Relaxed structures from a DFT study of the Frank partial of vacancy type in AlAs (F-43m)

They can include metastable forms and reference structures, such as a clean host or a free molecule. Learned potentials proposed many of the starting structures, and made any amorphous part.

A clean dipole's atoms and cell (154 Al and 154 As atoms, net moment 1 μB), relaxed in r2SCAN:
308
Lattice="22.1915 -20.9572 -2.2271 19.8208 20.9572 1.7507 0 0 8.0323" pbc="T T T"
As 35.508 -3.82 -0.454
Al 30.906 -3.383 -0.466
Al 37.825 -2.899 -0.457
As 33.242 -7.411 -0.41
Al 35.49 -6.322 -0.429
As 31.003 -11.128 -0.325
Al 26.356 -10.667 -0.276
As 26.405 -8.208 -0.285
Al 28.681 -7.172 -0.322
As 21.677 -5.21 -0.26
As 28.744 -4.699 -0.297
Al 23.983 -4.398 -0.273
As 23.875 -1.997 -0.251
Al 19.473 -1.179 -0.307
As 19.22 -18.064 -0.188
Al 21.591 -17.286 -0.202
As 21.635 -14.832 -0.203
Al 23.988 -14.017 -0.231
Al 16.889 -13.939 -0.159
As 24.033 -11.564 -0.242
Al 19.295 -10.812 -0.197
As 19.325 -8.382 -0.21
Al 21.669 -7.63 -0.246
Al 17.07 -4.345 -0.238
Al 26.103 -1.118 -0.204
As 16.915 -11.471 -0.145
Al 12.286 -10.147 -0.078
Al 14.641 -7.203 -0.126
As 14.658 -4.764 -0.111
As 25.924 1.26 -0.142
As 12.237 -7.654 -0.038
Al 7.656 -6.306 -0.012
As 7.677 -3.794 0.023
As 2.89 -0.392 0.039
Al 10.05 -3.037 0.072
Al 7.581 0.438 0.113
As 9.889 -0.418 0.204
Al 28.272 1.657 0.185
As 13.814 -1.531 1.4
Al 32.051 0.33 1.426
As 32.086 -4.139 1.548
As 34.378 -0.472 1.483
Al 39.024 0.417 1.537
As 16.119 1.214 1.547
Al 32.05 -6.669 1.598
Al 34.325 -3.01 1.551
Al 16.169 -1.164 1.609
As 41.365 -0.389 1.55
As 31.901 2.988 1.626
Al 34.275 3.801 1.592
As 34.335 6.326 1.619
Al 27.506 -13.899 1.745
As 27.546 -11.424 1.729
Al 29.815 -10.387 1.689
As 29.867 -7.899 1.68
Al 25.192 -7.501 1.728
As 25.211 -5.068 1.729
Al 20.526 -4.417 1.748
Al 27.493 -4.101 1.727
As 20.532 -2.003 1.712
Al 18.321 2.06 1.703
Al 29.794 7.715 1.674
As 29.746 10.211 1.693
As 22.791 -18.076 1.805
Al 25.146 -17.258 1.79
As 18.068 -14.78 1.841
As 25.181 -14.794 1.776
Al 20.441 -14.045 1.809
As 20.484 -11.6 1.805
Al 22.834 -10.808 1.769
As 22.871 -8.369 1.758
Al 18.168 -7.564 1.801
As 18.198 -5.155 1.772
As 27.372 -1.693 1.799
Al 22.788 -1.192 1.756
As 22.659 1.219 1.789
As 18.089 4.447 1.794
As 24.964 4.439 1.812
Al 13.298 4.596 1.829
Al 27.346 4.913 1.839
Al 20.384 5.262 1.8
As 13.336 7.09 1.832
As 27.378 7.337 1.778
As 20.355 7.678 1.796
Al 15.6 8.172 1.811
Al 22.692 8.439 1.79
As 15.643 10.64 1.809
As 22.705 10.866 1.777
Al 11.008 11.037 1.84
Al 25.085 11.525 1.759
Al 17.958 11.564 1.793
As 17.994 14.021 1.784
As 25.096 13.984 1.758
Al 20.341 14.851 1.774
As 20.371 17.304 1.771
Al 22.737 18.093 1.771
As 13.401 -11.127 1.918
Al 15.78 -10.558 1.87
As 15.776 -8.106 1.878
Al 13.554 -3.866 1.938
Al 24.885 2.049 1.859
Al 8.771 7.326 1.919
As 8.766 -7.279 1.986
Al 11.125 -6.65 1.988
As 4.115 -3.684 2.028
Al 6.484 -2.916 2.034
As 4.145 2.904 2.008
As 11.156 3.208 1.954
Al 6.477 3.785 1.99
As 6.503 6.278 1.962
As 11.113 -4.123 2.06
As 6.402 -0.415 2.104
Al 4.079 0.422 2.053
Al 10.995 0.614 2.242
Al 29.02 0.069 2.252
As 13.177 -0.139 3.216
As 31.042 -0.825 3.405
Al 30.906 -3.382 3.55
As 37.842 -0.412 3.538
Al 35.514 0.425 3.508
As 33.242 -7.413 3.607
Al 35.49 -6.323 3.587
As 35.508 -3.82 3.562
Al 37.825 -2.899 3.559
As 17.208 -1.961 3.642
Al 14.898 1.646 3.557
As 35.469 2.934 3.589
Al 37.842 3.71 3.575
Al 33.251 7.337 3.637
As 31.006 -11.136 3.692
Al 26.355 -10.667 3.74
As 26.405 -8.208 3.732
Al 28.68 -7.171 3.694
As 28.744 -4.698 3.719
Al 23.983 -4.398 3.742
Al 19.466 -1.177 3.717
As 19.383 1.233 3.711
Al 30.889 4.163 3.668
As 30.906 6.699 3.665
Al 28.626 11.185 3.713
As 19.219 -18.064 3.829
Al 21.59 -17.286 3.814
As 21.634 -14.832 3.814
Al 23.987 -14.017 3.785
As 24.032 -11.563 3.774
Al 19.296 -10.813 3.817
As 19.326 -8.384 3.803
Al 21.669 -7.63 3.769
As 21.677 -5.211 3.754
Al 17.074 -4.338 3.786
As 23.878 -1.998 3.764
Al 26.105 -1.118 3.811
Al 21.614 2.055 3.787
As 14.553 4.035 3.816
As 21.533 4.472 3.807
Al 16.835 5.053 3.806
Al 23.839 5.236 3.817
As 16.82 7.491 3.815
As 23.852 7.646 3.798
Al 12.144 7.807 3.845
Al 26.237 8.211 3.786
Al 19.139 8.383 3.805
As 12.196 10.303 3.844
As 26.233 10.653 3.764
As 19.16 10.824 3.8
Al 14.45 11.383 3.819
Al 21.509 11.63 3.787
As 14.487 13.866 3.806
As 21.538 14.074 3.781
Al 16.8 14.791 3.792
Al 23.91 14.811 3.769
As 16.826 17.259 3.779
Al 19.173 18.099 3.779
Al 16.889 -13.939 3.855
As 16.915 -11.471 3.868
Al 12.286 -10.148 3.937
Al 14.643 -7.208 3.905
As 14.666 -4.77 3.931
As 25.923 1.26 3.877
Al 9.933 4.031 3.948
As 28.464 4.03 3.854
As 9.964 6.557 3.919
As 12.238 -7.654 3.977
Al 7.656 -6.308 4.003
As 7.671 -3.796 4.038
Al 0.55 0.414 4.038
As 7.664 2.968 3.996
Al 10.042 -3.049 4.084
As 2.89 -0.392 4.058
Al 7.574 0.444 4.117
As 9.877 -0.422 4.221
Al 28.272 1.657 4.204
Al 32.051 0.33 5.442
As 13.765 -1.426 5.484
As 34.378 -0.472 5.5
Al 32.05 -6.668 5.613
As 32.086 -4.138 5.564
Al 34.325 -3.009 5.567
Al 16.167 -1.135 5.635
As 41.363 -0.39 5.566
Al 39.023 0.417 5.553
As 16.158 1.234 5.577
As 31.901 2.988 5.642
Al 34.275 3.801 5.608
As 34.336 6.325 5.635
As 27.545 -11.424 5.744
Al 29.814 -10.386 5.702
As 29.867 -7.898 5.695
Al 25.192 -7.501 5.744
As 25.211 -5.068 5.746
Al 27.492 -4.102 5.744
As 20.541 -2.005 5.725
Al 18.359 2.067 5.72
Al 29.794 7.715 5.69
As 29.746 10.211 5.709
As 22.791 -18.076 5.82
Al 25.145 -17.258 5.804
As 25.181 -14.794 5.791
Al 20.441 -14.044 5.825
Al 27.506 -13.899 5.76
As 20.483 -11.599 5.822
Al 22.834 -10.807 5.786
As 22.87 -8.369 5.774
Al 18.172 -7.568 5.815
As 18.205 -5.161 5.787
Al 20.53 -4.419 5.765
As 27.37 -1.694 5.816
Al 22.794 -1.19 5.77
As 22.652 1.22 5.805
As 24.963 4.439 5.828
As 18.097 4.452 5.809
Al 13.289 4.601 5.839
Al 20.389 5.266 5.815
As 13.333 7.093 5.843
As 27.377 7.337 5.794
As 20.358 7.681 5.812
Al 15.597 8.173 5.825
Al 22.694 8.441 5.806
As 15.642 10.64 5.824
As 22.706 10.867 5.794
Al 25.085 11.526 5.775
Al 17.957 11.564 5.809
As 17.994 14.021 5.8
As 25.095 13.984 5.774
Al 20.341 14.851 5.79
As 20.372 17.304 5.787
Al 22.738 18.093 5.788
As 18.068 -14.779 5.858
As 13.401 -11.128 5.934
Al 15.782 -10.567 5.886
As 15.782 -8.12 5.895
Al 13.524 -3.836 5.937
Al 24.879 2.05 5.875
Al 27.345 4.913 5.855
Al 8.777 7.314 5.937
Al 11.008 11.034 5.858
As 8.766 -7.278 6.002
Al 11.126 -6.655 6.003
As 4.117 -3.683 6.045
As 4.15 2.904 6.025
As 11.116 3.262 5.963
Al 6.484 3.784 6.007
As 6.506 6.276 5.978
As 11.1 -4.125 6.074
Al 6.486 -2.913 6.053
As 6.412 -0.411 6.121
Al 4.085 0.422 6.069
Al 10.927 0.698 6.225
Al 29.02 0.067 6.269
As 13.076 0.083 7.177
As 31.043 -0.826 7.421
Al 35.514 0.425 7.524
Al 14.894 1.704 7.547
As 17.22 -1.971 7.644
As 37.842 -0.412 7.555
As 35.469 2.934 7.605
Al 37.842 3.711 7.592
As 19.383 1.23 7.74
Al 30.889 4.162 7.684
As 30.905 6.698 7.681
Al 33.251 7.336 7.653
Al 28.626 11.185 7.729
Al 21.613 2.054 7.81
As 14.56 4.079 7.827
As 21.532 4.471 7.824
Al 16.845 5.069 7.82
Al 23.838 5.235 7.833
As 16.824 7.504 7.83
As 23.852 7.645 7.814
Al 26.237 8.211 7.802
Al 19.143 8.389 7.821
As 26.233 10.653 7.78
As 19.162 10.828 7.816
Al 14.45 11.38 7.835
Al 21.511 11.632 7.803
As 14.487 13.864 7.822
As 21.539 14.076 7.797
Al 16.8 14.79 7.809
Al 23.912 14.812 7.786
As 16.825 17.258 7.795
Al 19.172 18.099 7.795
As 28.464 4.03 7.87
As 9.966 6.551 7.949
Al 12.146 7.801 7.865
As 12.197 10.299 7.862
As 7.665 2.964 8.019
Al 9.936 4.023 7.989
Al 0.549 0.414 8.053

A clean dipole's atoms and cell (154 Al and 154 As atoms), relaxed in r2SCAN:
308
Lattice="21.3539 -21.2385 -1.862 20.2333 21.2385 1.917 0 0 8.0323" pbc="T T T"
Al 30.67 -3.655 -0.067
Al 26.377 -11.008 0.037
As 26.403 -8.552 0.044
Al 28.668 -7.554 0.012
As 33.184 -7.405 -0.014
Al 35.408 -6.236 0.026
As 28.667 -5.133 0.04
As 35.445 -3.705 0.022
Al 10.271 -3.589 0.028
Al 3.355 -2.947 0.032
Al 37.817 -2.833 0.039
Al 26.339 -1.326 0.036
As 3.538 -0.465 0.032
As 37.937 -0.341 0.039
As 19.171 -18.307 0.112
Al 21.552 -17.554 0.103
As 21.644 -15.09 0.092
Al 23.999 -14.31 0.068
Al 17.014 -14.048 0.108
As 24.049 -11.848 0.068
As 17.047 -11.586 0.113
Al 19.403 -10.925 0.098
Al 12.451 -10.356 0.114
As 19.421 -8.478 0.108
As 12.457 -7.896 0.139
Al 21.754 -7.758 0.081
Al 7.86 -6.6 0.07
As 21.743 -5.316 0.088
Al 24.05 -4.56 0.061
Al 17.216 -4.306 0.148
As 7.901 -4.123 0.053
As 24.061 -2.127 0.073
Al 19.588 -1.162 0.115
Al 14.829 -7.328 0.164
As 14.851 -4.885 0.243
As 17.274 -1.887 0.191
Al 12.692 -0.587 0.366
As 12.105 3.731 1.676
Al 9.568 7.404 1.783
As 9.648 9.908 1.844
As 4.992 2.818 1.941
Al 7.373 3.647 1.896
Al 14.161 5.137 1.868
As 7.37 6.176 1.881
As 14.083 7.561 1.865
Al 16.362 8.526 1.915
As 16.383 10.983 1.904
Al 11.749 11.315 1.859
Al 18.71 11.826 1.931
As 18.759 14.288 1.919
Al 21.114 15.067 1.941
As 21.209 17.532 1.929
Al 27.528 -14.258 2.03
As 27.575 -11.766 2.038
Al 29.814 -10.64 1.997
As 29.901 -8.162 2.015
Al 31.982 -6.703 1.982
As 32.011 -4.143 1.956
As 4.519 -3.812 2.043
Al 34.244 -2.876 2.028
As 27.439 -2.136 2.045
As 34.345 -0.297 2.041
Al 4.839 0.327 2.018
Al 39.187 0.454 2.041
As 23.121 1.158 2.046
Al 25.438 1.895 2.038
As 32.453 3.532 2.045
Al 34.816 4.074 2.039
As 25.53 4.313 2.015
As 18.709 4.533 1.965
Al 27.9 4.863 2.049
Al 21.006 5.294 1.988
As 34.89 6.552 2.022
As 27.929 7.308 2.01
As 20.997 7.737 1.96
Al 30.302 7.875 2.007
Al 23.329 8.456 1.981
As 30.307 10.333 2
As 23.348 10.903 1.963
Al 25.707 11.551 1.982
As 25.733 14.013 1.968
As 22.746 -18.376 2.107
Al 18.001 -17.461 2.122
As 25.187 -15.117 2.068
As 18.116 -14.977 2.116
Al 20.478 -14.258 2.103
As 20.53 -11.797 2.104
As 13.571 -11.286 2.111
Al 22.873 -11.048 2.08
Al 15.935 -10.683 2.127
As 22.888 -8.6 2.086
Al 25.206 -7.813 2.057
Al 18.306 -7.612 2.124
As 8.969 -7.518 2.085
Al 11.329 -6.91 2.118
As 25.163 -5.384 2.065
As 18.324 -5.178 2.142
Al 20.644 -4.461 2.103
Al 27.432 -4.536 2.058
As 11.328 -4.411 2.143
Al 6.909 -3.108 2.066
As 20.686 -2.025 2.107
Al 22.982 -1.27 2.08
As 7.227 -0.585 2.059
As 30.098 0.62 2.092
As 16.283 1.366 2.077
Al 18.596 2.103 2.055
As 15.947 -8.234 2.157
Al 13.723 -3.946 2.246
Al 16.097 -1.021 2.17
As 13.675 -1.505 2.425
Al 32.403 1.16 2.785
Al 29.635 -1.596 2.892
Al 10.777 4.157 3.719
As 10.756 6.716 3.78
As 8.591 2.814 3.914
Al 3.776 3.647 3.946
As 15.367 4.537 3.894
As 17.555 7.798 3.932
Al 12.855 8.139 3.865
As 12.939 10.63 3.868
As 19.882 11.031 3.945
Al 15.187 11.723 3.906
As 15.244 14.216 3.898
Al 17.578 15.091 3.921
As 17.649 17.566 3.909
Al 20.028 18.363 3.929
As 20.169 20.838 3.914
Al 28.669 -7.561 4.03
As 33.185 -7.408 3.988
Al 35.41 -6.24 4.039
Al 30.676 -3.68 3.997
As 35.452 -3.714 4.029
Al 3.352 -2.949 4.038
Al 26.315 -1.33 4.045
As 3.527 -0.466 3.996
Al 1.186 0.392 3.992
As 35.863 3.033 4.042
As 22.107 4.443 4.003
Al 31.403 4.528 4.043
Al 24.425 5.161 4.018
Al 17.62 5.37 3.964
As 31.404 6.976 4.024
Al 33.788 7.492 4.029
As 24.452 7.597 3.994
Al 26.815 8.204 4.013
Al 19.869 8.583 3.962
As 26.83 10.658 3.995
Al 29.199 11.251 4.008
Al 22.224 11.775 3.966
As 22.276 14.235 3.953
Al 24.641 14.943 3.972
As 19.175 -18.308 4.13
Al 21.556 -17.557 4.119
As 21.646 -15.092 4.108
Al 24.003 -14.316 4.083
Al 17.015 -14.046 4.125
As 24.05 -11.853 4.083
As 17.048 -11.585 4.135
Al 26.377 -11.012 4.052
Al 19.403 -10.925 4.117
Al 12.451 -10.356 4.107
As 26.402 -8.554 4.06
As 19.42 -8.479 4.13
As 12.456 -7.896 4.101
Al 21.753 -7.759 4.1
Al 7.867 -6.591 4.091
As 21.741 -5.318 4.11
As 28.664 -5.141 4.061
Al 24.047 -4.563 4.077
Al 17.214 -4.306 4.147
As 7.919 -4.11 4.094
Al 37.827 -2.843 4.054
As 24.044 -2.131 4.093
As 17.255 -1.886 4.144
Al 19.577 -1.161 4.102
As 37.978 -0.355 4.059
Al 35.636 0.483 4.054
As 26.527 1.064 4.053
As 19.704 1.267 4.066
Al 28.918 1.53 4.088
Al 22.018 2.008 4.053
Al 15.163 2.151 4.096
As 29.02 3.968 4.055
Al 14.827 -7.327 4.164
As 14.848 -4.883 4.218
Al 8.366 0.243 4.162
As 12.758 1.815 4.2
Al 10.29 -3.574 4.258
Al 12.766 -0.561 4.597
As 10.396 -1.149 4.95
Al 32.417 1.154 5.387
As 12.116 3.734 5.658
Al 9.566 7.406 5.814
Al 7.36 3.665 5.916
Al 14.163 5.145 5.878
As 7.361 6.188 5.898
As 14.083 7.567 5.883
Al 16.363 8.528 5.932
As 9.646 9.909 5.862
As 16.383 10.985 5.921
Al 11.75 11.313 5.87
Al 18.709 11.828 5.947
As 18.757 14.29 5.935
As 21.205 17.532 5.941
Al 29.812 -10.64 6.015
As 29.903 -8.165 6.033
Al 31.999 -6.731 5.997
As 32.051 -4.193 5.978
Al 34.258 -2.892 6.032
As 27.417 -2.133 6.049
Al 4.693 0.356 6.023
As 4.969 2.834 5.957
As 32.456 3.547 6.049
Al 34.82 4.079 6.042
As 25.529 4.309 6.031
As 18.714 4.539 5.983
Al 27.899 4.859 6.049
Al 21.01 5.298 6.005
As 34.892 6.556 6.039
As 27.929 7.305 6.027
As 21 7.741 5.976
Al 30.301 7.872 6.038
Al 23.331 8.46 5.995
As 30.307 10.33 6.022
As 23.351 10.907 5.978
Al 25.71 11.556 5.997
As 25.739 14.02 5.986
Al 21.112 15.067 5.955
As 22.746 -18.376 6.129
Al 18.003 -17.456 6.137
As 25.185 -15.118 6.092
As 18.118 -14.975 6.131
Al 20.48 -14.258 6.118
Al 27.526 -14.259 6.052
As 20.533 -11.798 6.12
As 27.574 -11.767 6.057
As 13.557 -11.273 6.127
Al 22.875 -11.049 6.095
Al 15.926 -10.678 6.143
As 22.89 -8.602 6.102
Al 25.206 -7.815 6.073
Al 18.296 -7.605 6.14
As 8.971 -7.53 6.101
Al 11.363 -7.043 6.135
As 25.159 -5.386 6.081
Al 20.634 -4.457 6.119
Al 27.424 -4.533 6.074
As 4.48 -3.829 6.057
Al 6.846 -3.109 6.078
As 20.656 -2.019 6.12
Al 22.965 -1.272 6.1
As 6.966 -0.571 6.055
As 34.359 -0.31 6.073
Al 39.202 0.451 6.072
As 30.099 0.646 6.1
As 23.116 1.156 6.067
As 16.304 1.364 6.104
Al 25.435 1.891 6.065
Al 18.606 2.111 6.075
As 15.935 -8.224 6.172
As 18.308 -5.169 6.157
As 11.428 -4.613 6.163
Al 16.245 -1.034 6.197
Al 13.782 -4.001 6.262
As 13.904 -1.579 6.465
Al 29.673 -1.631 6.738
As 10.378 -1.15 7.488
Al 10.81 4.105 7.722
As 10.768 6.693 7.795
As 8.592 2.808 7.907
As 15.353 4.53 7.907
As 17.552 7.793 7.948
Al 12.849 8.14 7.882
As 12.936 10.635 7.886
Al 15.186 11.725 7.924
As 15.242 14.22 7.916
Al 17.579 15.094 7.94
As 17.652 17.569 7.932
Al 20.036 18.367 7.947
As 20.198 20.842 7.938
Al 8.322 0.237 7.97
Al 1.196 0.391 8.039
Al 3.776 3.647 7.971
As 22.109 4.444 8.019
Al 24.426 5.163 8.034
Al 17.61 5.363 7.98
As 31.411 6.93 8.042
Al 33.783 7.496 8.046
As 24.448 7.597 8.01
Al 26.811 8.199 8.029
Al 19.866 8.578 7.978
As 26.823 10.651 8.01
As 19.879 11.025 7.96
Al 29.188 11.248 8.023
Al 22.221 11.768 7.982
As 22.266 14.227 7.968
Al 24.628 14.931 7.988
Al 35.592 0.543 8.072
As 26.562 1.065 8.07
As 19.707 1.266 8.085
Al 28.962 1.543 8.106
Al 22.016 2.01 8.071
Al 15.135 2.143 8.103
As 35.86 3.063 8.056
As 29.001 3.973 8.075
Al 31.384 4.462 8.063
As 12.715 1.826 8.208

A clean dipole's atoms and cell (156 Al and 156 As atoms, net moment 1 μB), relaxed in r2SCAN:
312
Lattice="22.1915 -21.219 -1.9367 19.8426 21.219 1.9321 0 0 8.0323" pbc="T T T"
As 18.567 -2.042 -0.134
As 25.243 -2.033 -0.112
Al 27.79 -10.728 0.045
As 20.798 -8.557 0.016
As 27.844 -8.255 0.016
Al 23.122 -7.74 0.009
Al 16.162 -7.616 0.024
Al 30.094 -7.139 0.023
As 23.108 -5.304 -0.037
As 16.196 -5.204 -0.035
As 30.162 -4.668 -0.021
Al 18.523 -4.468 -0.048
Al 25.398 -4.44 -0.036
Al 23.068 -17.52 0.145
As 23.111 -15.051 0.105
As 15.996 -14.954 0.129
Al 18.374 -14.237 0.111
Al 25.451 -14.182 0.093
As 18.421 -11.773 0.075
As 25.493 -11.708 0.055
Al 20.773 -11.006 0.059
Al 13.769 -10.577 0.102
As 13.763 -8.127 0.084
As 34.685 -7.357 0.083
Al 9.073 -6.632 0.148
Al 11.502 -3.836 0.089
As 36.98 -3.817 0.118
Al 32.337 -3.36 0.144
Al 4.41 -2.909 0.147
As 39.322 -0.431 0.142
As 20.703 -18.339 0.155
As 9.067 -4.108 0.202
As 4.35 -0.412 0.211
Al 2.016 0.414 0.151
Al 36.988 0.399 0.176
As 32.466 -0.81 0.299
Al 8.917 0.672 0.336
As 11.073 0.074 1.31
Al 30.41 0.051 1.426
Al 12.919 1.672 1.668
As 15.245 -1.997 1.793
As 17.433 1.222 1.84
As 24.006 1.202 1.848
Al 26.238 2.042 1.803
As 21.896 -2.065 1.9
As 28.737 -1.695 1.866
Al 17.501 -1.199 1.863
Al 24.147 -1.22 1.893
Al 19.663 2.068 1.867
As 12.576 4.045 1.936
As 26.378 4.433 1.89
As 19.534 4.502 1.918
Al 28.771 4.881 1.868
Al 14.852 5.068 1.93
Al 21.827 5.313 1.911
As 28.817 7.307 1.948
As 21.809 7.749 1.947
Al 24.143 8.493 1.947
Al 31.213 -10.317 2.044
As 17.301 -8.463 2.037
As 24.324 -8.489 2.022
As 31.285 -7.838 2.036
Al 19.644 -7.734 2.02
Al 26.626 -7.557 2.02
As 19.65 -5.299 1.967
As 26.632 -5.113 1.979
Al 21.956 -4.499 1.965
Al 15.066 -4.372 1.966
Al 28.898 -4.098 1.971
As 7.948 6.492 2.024
As 14.819 7.51 1.956
Al 10.147 7.718 1.969
Al 31.245 7.654 2.045
Al 17.118 8.457 1.956
As 10.218 10.202 1.974
As 17.131 10.914 1.985
As 24.154 10.932 1.987
Al 12.441 11.367 1.989
Al 26.535 11.546 2.003
Al 19.461 11.78 1.988
As 26.531 14.014 2.038
As 19.49 14.241 2.018
Al 14.767 14.906 2.021
Al 21.845 15.05 2.026
As 19.558 -15.06 2.123
As 26.645 -14.968 2.105
Al 21.917 -14.258 2.11
Al 14.897 -13.975 2.134
Al 28.934 -13.959 2.086
As 21.96 -11.798 2.071
As 14.901 -11.504 2.112
As 28.984 -11.47 2.056
Al 17.28 -10.9 2.08
Al 24.295 -10.945 2.06
As 10.201 -7.617 2.149
Al 12.619 -7.203 2.087
Al 33.484 -6.626 2.094
As 12.644 -4.763 2.079
As 33.525 -4.107 2.145
Al 35.786 -3.011 2.131
Al 40.512 0.399 2.143
As 5.624 2.944 2.088
As 33.366 2.962 2.072
Al 35.759 3.754 2.089
Al 7.915 3.975 2.073
As 31.216 10.143 2.051
As 21.882 17.516 2.054
Al 17.122 18.3 2.051
As 24.268 -18.321 2.157
Al 19.5 -17.528 2.16
As 5.61 -3.772 2.154
Al 7.999 -3.035 2.223
As 35.832 -0.48 2.203
As 0.819 -0.41 2.156
Al 5.535 0.423 2.235
As 7.854 -0.428 2.344
Al 33.496 0.321 2.272
Al 29.641 1.632 3.496
As 11.833 -1.541 3.581
As 14.154 1.189 3.701
Al 14.193 -1.19 3.79
As 27.284 1.256 3.803
Al 16.357 2.052 3.838
As 18.557 -2.041 3.885
As 25.244 -2.033 3.904
Al 20.816 -1.221 3.903
Al 27.466 -1.125 3.87
As 20.725 1.216 3.872
Al 22.963 2.052 3.862
As 29.899 3.997 3.867
As 16.101 4.445 3.934
As 22.954 4.484 3.913
Al 25.261 5.245 3.904
Al 18.383 5.304 3.931
As 20.799 -8.558 4.032
As 27.844 -8.256 4.034
Al 23.123 -7.74 4.025
Al 16.157 -7.611 4.041
Al 30.095 -7.141 4.04
As 23.109 -5.304 3.979
As 16.189 -5.197 3.982
As 30.163 -4.669 3.996
Al 18.519 -4.467 3.968
Al 25.399 -4.44 3.98
Al 32.334 4.119 4.048
Al 11.306 4.543 3.969
As 11.343 7.031 3.972
As 18.331 7.736 3.96
As 25.285 7.662 3.951
Al 13.59 8.168 3.971
Al 27.676 8.194 3.96
Al 20.649 8.558 3.959
As 13.639 10.646 3.995
As 27.673 10.639 4.008
As 20.654 11.004 3.992
Al 15.926 11.655 3.996
Al 23.003 11.776 3.999
As 15.962 14.133 4.025
As 23.031 14.236 4.032
Al 25.408 14.949 4.05
Al 18.293 15.024 4.029
As 23.111 -15.051 4.122
As 15.996 -14.955 4.145
Al 18.374 -14.238 4.127
Al 25.451 -14.182 4.11
As 18.421 -11.774 4.091
As 25.493 -11.708 4.072
Al 20.773 -11.006 4.075
Al 27.791 -10.729 4.064
Al 13.767 -10.568 4.117
As 13.757 -8.114 4.099
As 34.685 -7.355 4.099
Al 11.533 -3.867 4.123
As 36.98 -3.816 4.134
As 36.964 2.903 4.105
As 9.146 3.167 4.074
Al 4.424 3.761 4.087
As 32.372 6.647 4.065
Al 30.077 11.114 4.058
As 18.321 17.495 4.056
Al 20.678 18.33 4.062
As 20.703 -18.339 4.172
Al 23.068 -17.52 4.163
Al 9.071 -6.626 4.165
As 9.08 -4.105 4.22
Al 32.337 -3.361 4.161
Al 4.407 -2.912 4.161
As 4.34 -0.416 4.227
As 39.323 -0.43 4.158
Al 2.01 0.414 4.166
Al 36.988 0.399 4.192
As 32.465 -0.81 4.315
Al 8.983 0.587 4.384
As 11.176 -0.145 5.385
Al 30.41 0.051 5.442
Al 12.927 1.617 5.711
As 15.236 -1.988 5.824
As 17.432 1.224 5.844
Al 26.238 2.042 5.82
As 21.898 -2.065 5.914
As 28.737 -1.695 5.882
Al 17.496 -1.197 5.887
Al 24.149 -1.22 5.908
As 24.006 1.202 5.866
Al 19.664 2.068 5.877
As 26.379 4.433 5.906
As 19.536 4.502 5.933
Al 28.771 4.882 5.884
Al 14.842 5.052 5.949
Al 21.828 5.313 5.926
As 24.324 -8.489 6.038
Al 19.644 -7.735 6.035
Al 26.625 -7.555 6.036
As 19.65 -5.299 5.981
As 26.632 -5.112 5.996
Al 21.956 -4.499 5.98
Al 15.071 -4.365 5.991
Al 28.898 -4.097 5.987
As 12.568 4.002 5.958
As 7.946 6.498 6.026
As 28.818 7.307 5.964
As 14.815 7.498 5.974
Al 10.144 7.724 5.982
As 21.809 7.75 5.962
Al 17.115 8.452 5.972
Al 24.144 8.493 5.963
As 10.217 10.206 5.988
As 17.129 10.91 6.001
As 24.154 10.932 6.003
Al 12.441 11.369 6.005
Al 26.535 11.545 6.019
Al 19.46 11.778 6.004
As 19.489 14.239 6.034
Al 14.767 14.906 6.037
Al 21.843 15.048 6.042
As 19.557 -15.059 6.139
As 26.647 -14.97 6.122
Al 21.916 -14.258 6.126
Al 14.897 -13.975 6.148
Al 28.941 -13.972 6.104
As 21.96 -11.797 6.087
As 14.901 -11.504 6.124
As 28.987 -11.479 6.074
Al 17.28 -10.901 6.095
Al 24.294 -10.944 6.076
Al 31.213 -10.32 6.062
As 17.302 -8.464 6.05
As 31.286 -7.84 6.053
Al 12.621 -7.208 6.118
Al 33.484 -6.627 6.111
As 12.654 -4.769 6.122
Al 35.786 -3.01 6.147
As 5.623 2.947 6.097
As 33.366 2.962 6.088
Al 35.759 3.753 6.105
Al 7.912 3.983 6.064
Al 31.245 7.654 6.062
As 31.217 10.144 6.067
As 26.531 14.014 6.054
As 21.88 17.515 6.069
Al 17.123 18.301 6.067
As 24.272 -18.321 6.174
Al 19.499 -17.528 6.176
As 10.201 -7.617 6.163
As 33.525 -4.107 6.161
As 5.604 -3.773 6.169
Al 7.992 -3.046 6.236
As 35.832 -0.48 6.218
As 0.819 -0.409 6.175
Al 5.528 0.428 6.239
Al 40.512 0.399 6.161
Al 33.496 0.321 6.288
As 7.842 -0.432 6.361
Al 29.643 1.632 7.512
As 11.78 -1.435 7.659
As 14.193 1.209 7.732
Al 14.189 -1.16 7.814
As 27.286 1.255 7.82
Al 20.822 -1.219 7.917
Al 27.466 -1.125 7.886
As 20.718 1.217 7.888
Al 16.393 2.059 7.855
Al 22.958 2.053 7.878
As 29.899 3.997 7.883
As 16.108 4.449 7.95
As 22.953 4.484 7.93
Al 25.26 5.245 7.92
Al 18.388 5.309 7.946
Al 11.296 4.548 7.979
As 11.339 7.034 7.982
As 18.333 7.74 7.976
As 25.285 7.662 7.967
Al 13.588 8.169 7.985
Al 27.676 8.194 7.977
Al 20.651 8.56 7.975
As 13.639 10.647 8.009
As 27.673 10.639 8.024
As 20.655 11.006 8.008
Al 15.926 11.655 8.012
Al 23.003 11.777 8.015
As 15.963 14.133 8.041
As 23.031 14.236 8.048
Al 18.293 15.024 8.045
As 36.963 2.903 8.121
As 9.105 3.222 8.081
Al 4.431 3.76 8.105
Al 32.334 4.119 8.065
As 32.372 6.647 8.081
Al 30.077 11.114 8.074
Al 25.407 14.948 8.065
As 18.322 17.495 8.073
Al 20.679 18.33 8.079

The stacking fault alone (6 Al and 6 As atoms), relaxed in r2SCAN:
12
Lattice="3.4781 0 2.0081 -1.1594 19.6997 2.0081 0 0 4.0161" pbc="T T T"
Al 1.739 6.979 2.008
Al -0.58 13.537 2.008
As -0.58 15.997 2.008
Al 0.579 0.415 4.016
As 0.579 2.882 4.016
Al 2.898 3.701 4.016
As 2.898 6.16 4.016
Al 0.579 10.258 4.016
As 0.579 12.718 4.016
As 1.739 9.439 6.024
Al 1.739 16.822 6.024
As 1.739 19.289 6.024
